Relaxed structures: P63/mmc Dy(0001) on F-43m GaAs(110)

10 cells of Dy(0001) on 5 of GaAs(110), with [14-50] along [1-11]; the film is strained by +4.5% and −4.8% in the plane and +0.2% along its normal. The learned potential PET-MAD placed the film on the substrate, for up to three pairs of terminations. DFT then relaxed up to 6 Å on each side of the interface, with the rest of the substrate held and the rest of the film rigid, and the same atoms of each slab alone.

The interface (As60Dy50Ga60), relaxed in r2SCAN+rVV10:
170
Lattice="-7.9899 5.6497 0 -3.9949 -11.2994 0 0 0 50.4" pbc="T T F"
As -4.003 -10.071 7.274
As -7.998 -4.421 7.274
As -4.003 -4.421 7.274
As -7.998 1.229 7.274
As -4.003 1.229 7.274
Ga -6 -8.879 7.944
Ga -9.995 -3.229 7.944
Ga -6 -3.229 7.944
Ga -2.005 -3.229 7.944
Ga -6 2.421 7.944
Ga -3.996 -11.285 9.428
Ga -7.991 -5.635 9.428
Ga -3.996 -5.635 9.428
Ga -7.991 0.015 9.428
Ga -3.996 0.015 9.428
As -9.99 -7.053 9.528
As -5.995 -7.053 9.528
As -9.99 -1.403 9.528
As -5.995 -1.403 9.528
As -2 -1.403 9.528
As -3.996 -9.912 11.494
Ga -5.992 -8.489 11.525
As -7.991 -4.263 11.494
As -3.996 -4.263 11.494
Ga -9.988 -2.839 11.525
Ga -5.992 -2.839 11.525
Ga -1.998 -2.839 11.525
As -7.991 1.387 11.494
As -3.996 1.387 11.494
Ga -5.993 2.811 11.525
As -5.992 -7.062 13.507
Ga -7.99 -5.65 13.507
Ga -3.995 -5.65 13.507
As -9.987 -1.412 13.507
As -5.992 -1.412 13.507
As -1.998 -1.412 13.507
Ga -7.99 0 13.507
Ga -3.995 0 13.507
Ga 0 0 13.507
As -5.992 4.237 13.507
As -3.995 -9.887 15.504
Ga -5.992 -8.475 15.504
As -7.99 -4.237 15.504
As -3.995 -4.237 15.504
Ga -9.987 -2.825 15.504
Ga -5.992 -2.825 15.504
Ga -1.998 -2.825 15.504
As -7.99 1.412 15.504
As -3.995 1.412 15.504
Ga -5.992 2.825 15.504
As -5.992 -7.062 17.502
Ga -7.99 -5.65 17.502
Ga -3.995 -5.65 17.502
As -9.987 -1.412 17.502
As -5.992 -1.412 17.502
As -1.998 -1.412 17.502
Ga -7.99 0 17.502
Ga -3.995 0 17.502
Ga 0 0 17.502
As -5.992 4.237 17.502
As -3.995 -9.887 19.499
Ga -5.992 -8.475 19.499
As -7.99 -4.237 19.499
As -3.995 -4.237 19.499
Ga -9.987 -2.825 19.499
Ga -5.992 -2.825 19.499
Ga -1.998 -2.825 19.499
As -7.99 1.412 19.499
As -3.995 1.412 19.499
Ga -5.992 2.825 19.499
As -5.992 -7.062 21.497
Ga -7.99 -5.65 21.497
Ga -3.995 -5.65 21.497
As -9.987 -1.412 21.497
As -5.992 -1.412 21.497
As -1.998 -1.412 21.497
Ga -7.99 0 21.497
Ga -3.995 0 21.497
Ga 0 0 21.497
As -5.992 4.237 21.497
As -3.995 -9.887 23.494
Ga -5.992 -8.475 23.494
As -7.99 -4.237 23.494
As -3.995 -4.237 23.494
Ga -9.987 -2.825 23.494
Ga -5.992 -2.825 23.494
Ga -1.998 -2.825 23.494
As -7.99 1.412 23.494
As -3.995 1.412 23.494
Ga -5.992 2.825 23.494
Ga -4.01 -5.664 25.443
As -1.95 -1.366 25.448
Ga -8 -0.03 25.442
As -6.005 -7.028 25.47
Ga -11.918 -5.661 25.481
Ga -8.027 -5.649 25.519
As -10.008 -1.41 25.465
As -5.997 -1.395 25.497
Ga -3.965 0.012 25.512
As -5.971 4.164 25.603
As -4.024 -4.091 27.271
Ga -1.957 -2.828 27.365
As -7.991 1.332 27.43
As -4.012 -9.984 27.539
Ga -5.916 -8.403 27.478
Ga -10.031 -2.806 27.452
Ga -6.075 -2.765 27.527
As -3.879 1.379 27.545
As -8.057 -4.279 27.566
Ga -5.96 2.688 27.659
Ga -3.798 -5.008 29.446
As -10.08 -1.239 29.431
As -5.622 -6.928 29.53
Ga -7.96 0.101 29.54
Ga -9.166 -5.292 29.595
As -2.086 -1.808 29.594
Ga -3.033 0.587 29.732
As -6.198 -1.878 29.817
Ga -7.839 4.928 29.907
As -6.067 3.008 30.141
Dy -3.749 -9.122 30.194
Dy -6.732 -4.643 30.855
Dy -7.275 -8.173 31.371
Dy -5.683 0.539 31.517
Dy -4.086 -2.646 31.571
Dy -8.618 2.266 31.635
Dy -8.456 -1.725 31.746
Dy -3.836 -6.187 31.987
Dy -10.018 -6.061 32.08
Dy -1.726 -0.038 32.133
Dy -4.633 -8.376 34.366
Dy -5.506 -4.685 34.404
Dy -9.101 -3.616 34.527
Dy -6.2 -1.356 34.544
Dy -2.54 -2.481 34.602
Dy -9.688 -0.122 34.568
Dy -3.564 0.93 34.647
Dy -6.858 2.131 34.606
Dy -8.01 -6.957 34.656
Dy -7.809 5.387 34.871
Dy -6.646 -8.384 37.365
Dy -3.85 -6.124 37.365
Dy -7.445 -4.994 37.365
Dy -11.04 -3.865 37.365
Dy -4.649 -2.735 37.365
Dy -8.244 -1.605 37.365
Dy -1.852 -0.475 37.365
Dy -5.447 0.655 37.365
Dy -9.043 1.785 37.365
Dy -6.247 4.045 37.365
Dy -4.571 -8.09 40.237
Dy -8.166 -6.96 40.237
Dy -5.369 -4.7 40.237
Dy -8.965 -3.571 40.237
Dy -2.573 -2.441 40.237
Dy -6.168 -1.311 40.237
Dy -9.764 -0.181 40.237
Dy -3.372 0.949 40.237
Dy -6.967 2.079 40.237
Dy -7.766 5.469 40.237
Dy -6.625 -8.358 42.976
Dy -3.828 -6.098 42.976
Dy -7.424 -4.968 42.976
Dy -11.019 -3.839 42.976
Dy -4.627 -2.709 42.976
Dy -8.223 -1.579 42.976
Dy -1.831 -0.449 42.976
Dy -5.426 0.681 42.976
Dy -9.022 1.811 42.976
Dy -6.225 4.071 42.976

The strained slab of P63/mmc Dy(0001) alone (Dy50), relaxed in r2SCAN+rVV10:
50
Lattice="-7.9899 5.6497 0 -3.9949 -11.2994 0 0 0 25.6" pbc="T T F"
Dy -6.601 -8.348 7.258
Dy -3.804 -6.089 7.261
Dy -7.4 -4.958 7.259
Dy -10.996 -3.829 7.257
Dy -4.604 -2.699 7.258
Dy -8.199 -1.568 7.258
Dy -1.807 -0.438 7.257
Dy -5.402 0.691 7.258
Dy -8.998 1.821 7.261
Dy -6.201 4.08 7.263
Dy -4.57 -8.109 9.979
Dy -8.165 -6.978 9.98
Dy -5.368 -4.718 9.98
Dy -8.964 -3.589 9.979
Dy -2.572 -2.458 9.979
Dy -6.168 -1.329 9.979
Dy -9.764 -0.199 9.98
Dy -3.372 0.932 9.979
Dy -6.966 2.061 9.981
Dy -7.766 5.451 9.979
Dy -6.636 -8.401 12.806
Dy -3.839 -6.141 12.806
Dy -7.435 -5.011 12.806
Dy -11.03 -3.881 12.806
Dy -4.638 -2.751 12.806
Dy -8.234 -1.621 12.806
Dy -1.842 -0.491 12.806
Dy -5.437 0.639 12.806
Dy -9.033 1.769 12.806
Dy -6.236 4.029 12.806
Dy -4.56 -8.107 15.678
Dy -8.156 -6.977 15.678
Dy -5.359 -4.717 15.678
Dy -8.955 -3.587 15.678
Dy -2.563 -2.457 15.678
Dy -6.158 -1.327 15.678
Dy -9.754 -0.197 15.678
Dy -3.362 0.933 15.678
Dy -6.957 2.062 15.678
Dy -7.756 5.452 15.678
Dy -6.615 -8.375 18.418
Dy -3.818 -6.115 18.418
Dy -7.414 -4.985 18.418
Dy -11.009 -3.855 18.418
Dy -4.617 -2.725 18.418
Dy -8.213 -1.595 18.418
Dy -1.821 -0.465 18.418
Dy -5.416 0.665 18.418
Dy -9.012 1.794 18.418
Dy -6.215 4.054 18.418
